Relaxed structures: amorphous Hf72Zr21Si7 oxide

A learned potential made each cell by melting and quenching, and DFT then relaxed it at 0 K.

A cell of the glass, with its volume free (Hf24O66Si2Zr7), relaxed in r2SCAN+rVV10:
99
Lattice="10.7307 0 0 0 10.7307 0 0 0 10.7307" pbc="T T T"
O 1.9 10.401 0.037
O 10.074 5.003 0.268
O 10.128 2.152 0.458
Si 4.877 6.214 0.518
O 7.948 0.635 0.632
O 3.311 1.878 0.566
O 1.771 6.971 0.559
O 6.389 5.603 0.785
O 6.873 8.595 0.774
Hf 0.906 8.705 0.807
O 3.802 5.025 0.859
O 1.287 3.531 1.104
Hf 1.351 1.374 1.17
O 8.069 3.69 1.445
O 9.773 7.942 1.386
O 5.609 0.034 1.589
O 4.459 7.24 1.709
Zr 3.688 3.307 1.995
Zr 10.06 4.042 2.092
O 0.28 10.655 2.125
Hf 2.498 6.297 2.323
Hf 6.861 1.298 2.628
O 5.573 2.988 2.643
O 8.989 5.728 2.56
Hf 5.492 8.872 2.62
Hf 7.051 5.274 2.715
O 1.291 8.168 2.723
O 2.46 1.801 2.924
O 3.657 9.536 2.889
O 6.971 7.283 3.096
O 8.795 1.358 3.284
O 2.839 4.493 3.301
O 0.647 5.651 3.306
Hf 10.126 7.327 3.349
O 6.667 10.246 3.695
O 10.582 3.142 3.9
O 8.963 8.967 3.927
O 3.105 7.155 4.038
Hf 10.04 10.62 3.962
O 7.653 3.904 4.094
O 5.538 5.462 4.271
Hf 2.436 9.092 4.372
O 1.226 0.099 4.7
O 6.531 1.694 4.721
O 5.391 8.361 4.801
Hf 2.617 1.54 4.876
O 9.125 6.541 5.007
Hf 7.509 7.764 4.982
O 0.482 8.356 4.952
Hf 0.833 4.621 5.123
Zr 8.785 2.589 5.152
Hf 5.88 3.683 5.196
O 3.889 0.02 5.325
O 4.136 2.789 5.47
Zr 4.292 6.636 5.535
Hf 5.922 10.637 5.545
O 9.189 0.672 5.781
O 2.654 5.367 5.886
O 9.784 4.095 6.049
O 1.656 2.922 6.068
O 7.352 9.31 6.227
O 2.705 8.38 6.349
O 7.214 6.409 6.61
O 7.255 3.291 6.651
O 0.402 6.056 6.668
O 4.973 4.925 6.862
Hf 0.636 8.035 6.91
Hf 9.172 5.77 7.093
Hf 3.154 3.881 7.153
O 0.021 10.003 7.234
O 6.686 0.688 7.346
O 4.848 7.58 7.342
O 9.386 7.902 7.505
Hf 8.704 10.084 7.469
O 2.676 10.666 8.072
O 4.255 2.448 8.163
Hf 6.344 2.45 8.333
Zr 6.046 6.192 8.272
Hf 3.453 8.735 8.285
O 2.091 4.466 8.726
O 9.645 4.473 8.681
O 1.603 8.36 8.778
O 9.533 0.73 9.01
Hf 0.771 10.594 8.969
O 6.346 4.378 9.101
O 7.675 9.498 9.179
O 7.904 6.497 9.368
Hf 3.63 1.062 9.529
O 1.364 1.831 9.522
O 8 2.585 9.624
O 4.509 9.841 9.634
Hf 0.618 3.828 9.806
O 4.753 6.859 9.773
O 5.642 1.402 9.933
O 10.275 9.246 10.047
Zr 8.118 4.571 10.29
Si 8.917 1.448 10.355
Zr 8.565 8.137 10.471
Hf 6.292 10.291 10.487

A cell of the glass, with its volume free (Hf24O68Si3Zr7), relaxed in r2SCAN+rVV10:
102
Lattice="10.6618 0 0 0 10.6618 0 0 0 10.6618" pbc="T T T"
Hf 8.511 9.558 0.274
O 9.236 0.791 0.422
O 0.045 9.003 0.581
O 8.07 7.377 0.832
O 6.757 10.239 0.804
O 4.183 9.873 1.024
O 3.783 1.843 1.147
Zr 1.733 1.755 1.299
Hf 4.979 6.114 1.435
Hf 5.649 0.966 1.555
O 10.569 2.781 1.562
O 3.842 4.436 1.603
O 1.21 5.48 1.747
O 3.364 7.176 1.901
O 7.71 2.139 2.097
O 8.392 4.61 2.217
O 0.642 0.337 2.328
O 5.903 7.647 2.543
O 8.758 9.924 2.51
Hf 9.52 1.332 2.576
Hf 10.619 8.994 2.564
Zr 10.348 4.449 2.74
O 5.593 2.688 2.793
Si 7.1 3.565 2.802
O 6.213 5.08 2.826
Hf 4.198 8.843 2.816
O 9.9 7.051 2.896
Hf 7.722 6.68 2.951
O 1.785 8.543 3.137
O 1.995 2.836 3.224
O 5.777 10.441 3.322
Hf 3.898 3.549 3.532
Hf 2.086 6.471 3.478
O 3.323 10.377 3.882
O 10.156 2.824 4.106
O 3.509 5.361 4.056
O 7.483 3.403 4.401
O 0.511 5.322 4.355
O 8.087 8.067 4.395
Hf 7.582 9.963 4.428
O 9.09 0.684 4.582
O 3.643 7.937 4.569
O 8.388 5.69 4.669
O 10.485 8.996 4.833
Hf 4.691 0.482 5.145
O 3.386 2.098 5.14
Hf 9.911 6.951 5.098
O 1.128 0.474 5.237
Hf 1.984 9.238 5.174
Hf 1.274 2.45 5.267
O 5.122 3.69 5.264
O 5.94 6.62 5.314
O 6.72 1.046 5.407
O 1.475 7.163 5.486
Hf 6.655 4.887 5.703
O 5.899 9.482 5.735
Zr 8.329 2.25 5.84
Hf 4.799 7.847 6.256
O 2.31 4.156 6.361
O 3.481 9.83 6.522
O 8.339 9.865 6.508
Hf 10.25 10.514 6.516
O 10.276 2.047 6.7
Hf 4.031 3.178 6.936
O 8.173 4.09 6.855
O 10.145 6.18 6.975
O 4.869 1.161 7.106
Zr 1.664 5.963 7.19
O 0.99 9.171 7.201
O 2.038 1.777 7.365
O 3.597 6.657 7.416
O 5.478 4.605 7.556
Zr 6.649 10.457 7.559
O 7.527 1.664 7.768
O 5.911 7.859 7.944
Hf 9.329 4.818 8.305
Zr 3.276 0.414 8.353
O 0.72 4.387 8.433
O 10.404 0.199 8.548
Hf 0.621 2.14 8.819
Hf 5.197 6.191 8.825
O 3.896 2.443 8.89
O 7.79 5.999 9.052
O 1.293 6.973 9.055
O 5.032 10.179 9.17
O 7.767 10.36 9.224
O 9.38 2.978 9.272
Hf 0.722 8.963 9.259
O 9.316 8.18 9.395
O 2.817 9.183 9.489
O 3.371 5.187 9.625
Hf 7.931 1.676 9.793
O 1.754 0.798 9.944
Si 8.749 6.81 10.113
Si 4.302 9.126 10.223
O 9.93 5.685 10.274
Zr 1.438 5.286 10.357
O 4.871 7.609 10.417
O 1.701 3.239 10.468
Hf 4.363 3.446 10.521
O 5.716 5.056 10.515
O 6.143 2.253 10.582

A cell of the glass, with its volume free (Hf24O66Si2Zr7), relaxed in r2SCAN+rVV10:
99
Lattice="10.7531 0 0 0 10.7531 0 0 0 10.7531" pbc="T T T"
O 0.428 0.83 0.157
Hf 10.425 2.728 0.268
Hf 9.604 6.217 0.291
O 4.15 4.551 0.38
O 3.025 1.954 0.464
O 3.851 10.39 0.616
Zr 5.754 5.907 0.685
O 8.702 1.937 1.098
O 7.735 6.07 1.07
Hf 2.163 7.712 1.222
Hf 10.157 10.132 1.208
O 0.789 6.29 1.258
O 9.36 8.085 1.285
Hf 4.59 2.818 1.421
O 4.169 7.213 1.386
O 1.011 3.291 1.529
O 6.517 3.764 1.458
O 6.506 8.494 1.473
O 1.245 9.439 1.45
Zr 2.304 0.568 1.85
O 9.552 4.676 1.878
Si 7.974 8.488 2.139
O 5.779 1.36 2.404
O 8.411 10.093 2.36
Hf 0.697 4.809 2.715
O 0.522 0.754 2.817
O 5.845 5.777 2.756
Zr 7.761 1.467 2.993
Hf 7.775 5.183 2.994
O 3.411 2.183 3.064
O 2.804 4.931 3.073
O 2.447 7.774 3.194
Hf 4.104 6.485 3.422
O 8.027 7.439 3.385
O 3.288 10.372 3.354
O 7.455 3.333 3.862
Hf 4.794 0.844 4.186
O 10.238 5.95 4.262
O 9.237 1.221 4.383
O 0.954 3.778 4.436
O 6.767 0.376 4.544
Hf 3.102 3.546 4.712
Hf 0.502 1.055 4.868
O 4.561 5.074 4.93
O 4.519 7.756 4.91
Zr 2.664 8.941 4.901
O 7.506 5.597 5.047
O 4.93 2.566 5.223
O 1.017 9.972 5.154
Hf 8.836 7.244 5.307
O 8.913 9.221 5.324
O 2.164 6.723 5.488
O 2.13 1.926 5.733
O 4.16 10.372 5.672
Zr 6.57 3.897 5.818
Hf 0.681 5.407 5.845
Hf 8.315 0.233 5.933
O 7.766 2.325 6.43
O 2.537 4.404 6.519
Hf 3.966 6.314 6.49
O 10.243 1.117 6.787
O 10.39 6.894 6.769
O 10.747 3.904 7.024
O 3.112 8.436 7.038
O 7.996 7.55 7.142
Hf 4.995 9.333 7.096
O 5.531 7.429 7.241
O 6.594 10.669 7.334
O 5.278 4.871 7.387
O 7.876 4.614 7.459
Hf 1.705 2.747 7.724
Hf 9.108 3.067 7.775
O 0.614 9.172 7.98
O 8.827 10.171 8.006
O 3.869 2.527 8.247
Zr 6.837 6.241 8.291
Hf 9.581 8.089 8.339
O 3.166 6.14 8.4
O 2.006 0.8 8.596
Hf 1.938 7.738 8.597
Si 7.467 0.042 8.743
Hf 0.062 0.185 8.783
O 4.531 9.993 8.888
O 10.655 2.283 8.982
O 7.91 1.61 9.06
Hf 3.951 4.372 9.08
O 2.013 3.935 9.258
O 8.453 6.862 9.498
O 0.241 7.009 9.524
Hf 3.78 0.987 9.589
O 6.315 4.673 9.728
O 5.657 7.195 9.845
O 9.092 4.013 9.981
O 6.87 10.022 9.991
O 9.889 9.611 10.063
O 2.872 8.3 10.166
O 5.467 2.056 10.424
Hf 7.266 3.054 10.509
Zr 5.179 9.002 10.743

A cell of the glass, with its volume free (Hf24O66Si2Zr7), relaxed in r2SCAN+rVV10:
99
Lattice="10.7619 0 0 0 10.7619 0 0 0 10.7619" pbc="T T T"
O 6.832 0.605 0.017
O 4.425 10.127 0.158
O 10.479 7.795 0.48
O 5.971 3.7 1.139
O 2.877 7.894 1.095
O 10.444 0.061 1.273
Hf 1.896 3.964 1.34
O 9.201 4.842 1.274
Hf 0.948 9.271 1.306
O 2.528 0.195 1.541
O 8.685 1.694 1.741
O 3.627 2.825 1.66
O 4.564 6.034 1.737
O 5.919 8.629 1.66
O 1.068 5.843 1.918
Hf 7.813 3.479 2.081
Hf 9.966 6.598 2.076
Hf 4.08 9.483 2.099
O 1.113 2.397 2.601
O 8.217 7.502 2.659
Hf 4.915 4.114 2.844
Zr 2.809 6.64 2.845
Hf 10.187 1.329 2.927
O 2.831 4.631 2.985
O 10.595 8.429 2.964
Hf 2.995 1.538 3.133
O 6.785 5.159 3.064
Zr 6.231 7.096 3.071
O 2.184 9.163 3.084
O 4.681 0.284 3.232
O 6.518 2.609 3.424
O 7.738 10.507 3.444
O 9.445 3.108 3.683
O 4.325 7.984 3.71
O 10.249 5.824 4.115
Zr 8.784 8.935 4.096
Hf 6.409 0.846 4.316
O 4.163 2.767 4.27
O 10.262 10.636 4.367
O 4.396 5.6 4.53
O 1.816 7.011 4.664
O 2.112 0.593 4.771
O 6.902 8.041 4.8
Hf 1.22 9.428 4.837
Si 0.302 6.689 5.231
Zr 10.431 3.921 5.283
O 1.76 3.374 5.495
O 10.412 8.138 5.476
O 7.791 1.562 5.802
Zr 3.852 7.15 5.821
Hf 3.733 3.956 5.886
O 5.626 10.613 6.005
O 8.427 9.639 6.081
O 10.534 2.096 6.245
O 2.63 8.747 6.279
O 5.671 4.162 6.395
O 8.899 4.326 6.375
Hf 1.742 1.576 6.545
O 0.426 5.712 6.495
Hf 9.451 0.465 6.679
Hf 6.716 8.888 6.743
Hf 7.31 3.281 6.822
O 0.69 10.392 6.784
O 3.704 2.112 6.859
O 3.06 5.644 6.882
O 5.443 7.27 7.059
Hf 5.012 0.736 7.803
O 7.882 7.697 7.968
O 6.489 2.053 8.221
Hf 1.818 9.151 8.211
O 1.417 3.818 8.256
O 0.248 7.895 8.267
Hf 1.401 5.855 8.385
O 3.363 10.482 8.383
O 9.103 0.674 8.548
O 6.116 9.876 8.455
O 1.395 1.3 8.595
O 7.4 4.43 8.608
Hf 6.474 6.31 8.676
O 2.741 7.382 8.922
Si 0.956 2.689 9.3
O 10.396 5.727 9.35
Hf 9.383 7.727 9.462
O 4.384 1.83 9.599
O 5.041 5.051 9.57
O 10.199 2.867 9.805
O 5.507 7.587 9.887
Zr 5.871 3.154 9.956
Hf 8.952 4.52 9.999
O 1.501 9.791 10.13
O 7.976 6.382 10.155
Hf 2.891 0.63 10.278
O 8.432 9.373 10.299
O 2.353 5.182 10.433
Hf 3.845 6.561 10.507
Hf 6.335 9.45 10.5
Zr 8.765 0.787 10.565
O 7.855 2.938 10.642
O 1.8 2.454 10.68

A cell of the glass, with its volume free (Hf24O68Si3Zr7), relaxed in r2SCAN+rVV10:
102
Lattice="10.9038 0 0 0 10.9038 0 0 0 10.9038" pbc="T T T"
O 4.599 1.433 0.219
O 7.249 0.828 0.396
O 7.2 5.665 0.425
O 10.777 7.636 0.387
O 8.511 8.801 0.705
O 4.464 4.65 0.816
Hf 2.753 8.338 0.825
O 10.276 1.137 0.852
O 8.492 3.31 0.865
Hf 3.368 2.883 1.146
Zr 10.557 9.769 1.194
O 2.406 6.371 1.364
O 1.571 3.688 1.477
O 9.811 5.631 1.565
Hf 8.421 1.578 1.979
O 4.542 7.559 2.003
O 1.132 8.414 2.205
O 5.992 9.792 2.174
Hf 0.796 1.986 2.257
Hf 7.914 4.77 2.323
O 2.809 1.416 2.435
Hf 0.639 6.354 2.359
O 3.302 9.637 2.496
O 8.924 10.528 2.498
Hf 3.954 5.596 2.624
Hf 7.697 8.957 2.604
O 0.602 10.844 2.693
Si 4.752 8.992 2.812
O 8.002 6.974 2.899
O 6.063 5.052 2.99
O 4.005 3.541 3.052
O 9.914 2.327 3.171
O 7.442 2.82 3.215
O 1.855 5.45 3.736
Hf 1.653 9.607 3.823
O 9.155 4.862 4.007
O 1.345 2.638 4.134
O 10.839 7.432 4.099
Zr 3.299 1.809 4.427
O 5.089 8.748 4.357
O 4.518 5.941 4.635
O 8.227 8.92 4.6
Hf 5.504 3.89 4.675
Zr 9.014 6.76 4.708
O 5.192 1.959 4.941
Hf 9.03 2.865 4.948
O 2.922 10.731 4.902
O 2.422 8.148 5.088
Hf 1.438 4.195 5.325
O 8.786 0.965 5.467
O 3.428 3.781 5.49
O 0.389 9.993 5.486
O 7.347 3.825 5.579
Hf 4.318 7.524 5.715
Hf 9.25 10.044 5.877
O 0.078 5.68 6.005
O 10.579 3.306 6.154
O 7.674 6.161 6.268
Hf 0.823 7.536 6.251
O 2.487 1.719 6.468
O 9.618 7.905 6.464
Hf 2.123 10.659 6.821
O 5.508 4.268 6.923
O 2.899 6.791 7.038
Si 7.141 4.725 7.053
O 5.69 8.028 7.159
Zr 3.7 3.145 7.503
O 1.811 4.272 7.58
O 1.038 9.001 7.644
O 8.476 3.923 7.702
Zr 7.787 7.691 7.724
O 8.287 9.807 7.666
Hf 10.595 4.604 7.862
O 3.592 9.921 7.988
O 0.586 6.473 8.35
O 6.906 5.67 8.522
O 1.421 0.507 8.575
O 4.002 1.626 8.663
Zr 2.642 5.993 8.786
Hf 4.991 8.793 8.993
O 9.275 7.703 9.133
O 10.679 3.047 9.167
O 3.87 4.386 9.183
O 6.102 0.099 9.274
O 8.884 1.287 9.299
Hf 0.357 8.354 9.405
O 6.9 8.511 9.485
O 4.581 6.86 9.584
Zr 8.552 3.28 9.727
O 9.518 5.151 9.672
Hf 8.043 10.239 9.713
Hf 0.061 1.21 9.817
O 6.416 2.944 9.834
Hf 3.105 0.326 9.875
O 2.207 7.623 9.888
O 10.123 10.096 9.969
Hf 5.592 5.175 10.083
Si 6.013 1.384 10.308
O 4.073 9.537 10.643
O 1.901 1.651 10.861
Hf 8.968 6.665 10.895
O 1.464 9.836 10.895

A cell of the glass, with its volume free (Hf24O66Si2Zr7), relaxed in r2SCAN+rVV10:
99
Lattice="10.7184 0 0 0 10.7184 0 0 0 10.7184" pbc="T T T"
O 7.385 7.761 0.114
O 4.469 9.581 0.077
Hf 2.342 2.603 0.446
O 3.849 1.332 0.512
Hf 9.873 3.667 0.606
Hf 1.66 5.703 0.759
O 6.602 2.094 0.968
O 3.242 4.278 1.065
O 3.372 6.832 1.082
O 6.954 9.916 1.234
O 9.7 10.266 1.166
O 8.693 5.196 1.399
O 6.16 5.997 1.427
Hf 10.68 8.372 1.394
Hf 5.245 0.284 1.483
O 0.864 3.985 1.723
O 9.261 2.282 1.964
O 0.267 6.489 2.064
Hf 6.789 7.956 2.065
O 1.608 1.672 2.22
O 1.286 9.559 2.298
Hf 4.457 5.603 2.371
O 8.927 7.954 2.514
Zr 10.531 0.651 2.583
O 4.108 10.157 2.775
Hf 7.148 2.768 2.863
O 5.295 3.744 2.853
O 4.942 7.614 3.038
O 5.807 1.174 3.324
Hf 9.305 5.854 3.314
Hf 1.336 3.109 3.648
O 2.742 4.77 3.72
Hf 2.779 9.078 3.658
O 8.407 4.111 3.89
O 7.33 6.897 3.863
O 6.848 9.493 3.931
O 10.028 9.946 3.988
O 1.951 7.246 4.083
O 8.041 1.299 4.239
O 0.327 4.917 4.219
Si 6.687 0.351 4.42
O 0.097 1.763 4.452
O 4.864 5.587 4.554
Si 1.717 5.775 4.629
Hf 8.596 8.635 4.625
Hf 4.538 3.663 4.838
O 2.771 2.558 5.022
Hf 5.57 7.331 5.047
O 6.383 3.074 5.09
O 9.616 6.974 5.109
O 1.962 10.21 5.062
O 4.011 8.591 5.423
Hf 10.699 0.005 5.817
Zr 8.25 3.02 5.832
O 6.249 0.275 5.962
O 1.904 5.541 6.211
O 7.238 7.793 6.292
O 8.861 9.829 6.25
O 9.031 4.621 6.672
O 9.314 1.479 6.821
O 4.155 3.737 6.931
O 0.739 9.123 6.89
Hf 2.819 9.342 6.886
O 5.18 6.505 6.994
Hf 8.817 6.488 6.969
Hf 2.556 2.328 7.134
O 3.539 0.547 7.225
O 1.034 0.982 7.269
Zr 7.532 0.408 7.49
O 7.199 2.535 7.57
O 0.883 3.415 7.801
O 10.422 6.851 8.029
Zr 1.166 5.403 8.121
O 2.355 7.567 8.186
Hf 6.153 7.906 8.215
O 4.528 9.096 8.227
Zr 4.56 5.14 8.382
Hf 10.405 1.594 8.643
O 7.576 6.384 8.562
O 7.443 9.416 8.614
Hf 0.538 8.623 8.867
O 5.875 0.863 9.046
O 10.23 10.362 9.001
O 2.93 2.242 9.162
O 2.26 9.808 9.24
Zr 3.942 0.336 9.281
O 2.804 5.277 9.315
O 8.436 1.12 9.498
O 5.082 6.848 9.585
Hf 6.884 2.513 9.68
O 5.871 4.307 9.669
O 8.434 3.864 9.918
Hf 3.423 8.038 10.031
O 0.338 5.028 10.11
O 9.751 8.268 10.294
O 0.396 2.219 10.429
Hf 8.388 9.757 10.402
Zr 7.337 5.702 10.502
O 1.398 7.7 10.645
